Relaxed structures from a DFT study of Si on Al's site in InAl7N8 (Cm)

They can include metastable forms and reference structures, such as a clean host or a free molecule. Learned potentials proposed many of the starting structures, and made any amorphous part.

A periodic cell (Al27In4N32Si, net moment 1 μB), relaxed in DD-RSH-CAM:
64
Lattice="-5.0701 6.3149 5.4776 5.0701 6.3149 -5.4776 -5.1002 6.3149 -5.4806" pbc="T T T"
Al -0.026 11.02 -8.226
N -0.734 9.48 -7.437
N -0.569 12.727 -7.363
Al -2.624 9.466 -7.312
Al -2.534 12.634 -7.321
Al -2.634 15.761 -7.318
N 2.135 9.448 -5.468
N -3.172 9.463 -5.455
In 0.009 9.46 -5.484
In -5.083 12.62 -5.493
N -2.96 12.621 -5.493
N -3.157 15.775 -5.468
Al -0.043 6.305 -5.441
N 1.925 6.311 -5.448
Al -5.117 9.47 -5.435
Al -0.028 12.641 -5.433
Al -2.562 7.88 -4.551
N -0.691 7.777 -4.465
Al 2.531 7.881 -4.511
N -5.75 10.931 -4.467
Al -2.538 11.047 -4.537
N -0.659 11.161 -4.485
Al -2.543 14.195 -4.529
N -5.747 14.305 -4.471
N -5.75 17.246 -4.477
N -5.715 7.981 -4.366
N -3.189 4.704 -2.72
Al -0.025 4.747 -2.723
N 1.901 4.754 -2.716
Si -5.103 7.904 -2.732
N -3.307 7.9 -2.722
Al -0.034 7.867 -2.731
N 1.881 7.866 -2.72
Al -5.092 11.02 -2.739
N -3.184 11.025 -2.724
Al -0.021 11.06 -2.734
Al -5.106 14.22 -2.728
N -3.187 14.217 -2.721
N -0.743 6.313 -1.964
N -5.762 9.364 -2.005
N -0.719 12.622 -1.958
Al -2.498 3.139 -1.825
N -0.576 3.143 -1.803
Al -2.623 6.288 -1.824
Al -2.514 9.481 -1.822
N -0.599 9.458 -1.829
Al -7.586 12.616 -1.831
N -5.664 12.602 -1.818
Al -2.609 12.626 -1.831
N -3.154 6.304 0.021
In -5.064 9.462 -0.001
N -2.957 9.462 0
Al -0.026 9.456 0.028
N -8.054 12.618 -0.001
Al -7.615 11.044 0.944
Al -2.528 4.72 0.952
N -5.735 7.783 1.013
Al -2.524 7.888 0.952
Al -2.528 11.038 0.95
N -5.738 11.147 1.008
N -3.162 4.732 2.763
Al -5.084 7.866 2.755
N -3.165 7.864 2.76
In -5.057 6.299 5.464
